Relaxed structures from a DFT study of a free-standing (-101) film of 3 cation layers cut from monoclinic (P21/c) Hf0.5Zr0.5O2; Hf and Zr in alternate planes, bare

They can include metastable forms, forms that only their symmetry keeps from distorting, and reference structures, such as a clean host or a free molecule. Many lattices were held, and may come from another functional. Learned potentials proposed many of the starting structures, and made any amorphous part.

A film (3 Hf, 12 O and 3 Zr atoms), relaxed in r2SCAN+rVV10:
18
Lattice="5.2088 0 0 0 6.7262 0 0 0 19.3" pbc="T T F"
O 2.647 4.644 6.976
O 1.311 0.915 7.43
O 3.819 1.253 7.735
Zr 2.415 2.851 7.898
Hf 2.629 6.295 8.036
O 0.471 3.216 8.493
Hf 0.113 1.141 9.148
O 3.131 3.863 9.482
O 1.232 5.958 9.554
O 3.981 6.261 9.721
O 2.051 1.613 9.812
Zr 5.106 4.327 10.118
O 4.711 2.233 10.763
Hf 2.8 2.641 11.35
Zr 2.584 5.934 11.288
O 1.387 4.204 11.554
O 3.891 4.546 11.854
O 2.58 0.876 12.324

A film (3 Hf, 12 O and 3 Zr atoms), relaxed in r2SCAN+rVV10:
18
Lattice="5.2088 0 0 0 6.7262 0 0 0 19.3" pbc="T T F"
O 2.048 4.439 6.989
O 4.041 1.027 7.599
O 1.571 1.05 7.718
Zr 2.776 2.82 7.904
Hf 2.789 6.052 7.96
O 4.159 4.439 8.22
Hf 0.186 1.059 9.199
O 1.321 2.979 9.427
O 1.326 5.872 9.444
O 3.881 2.482 9.847
O 3.886 6.368 9.863
Zr 5.021 4.423 10.097
O 1.043 1.076 11.073
Hf 2.419 2.681 11.329
Zr 2.432 6.193 11.384
O 3.637 4.413 11.575
O 1.18 4.389 11.697
O 3.156 1.076 12.311
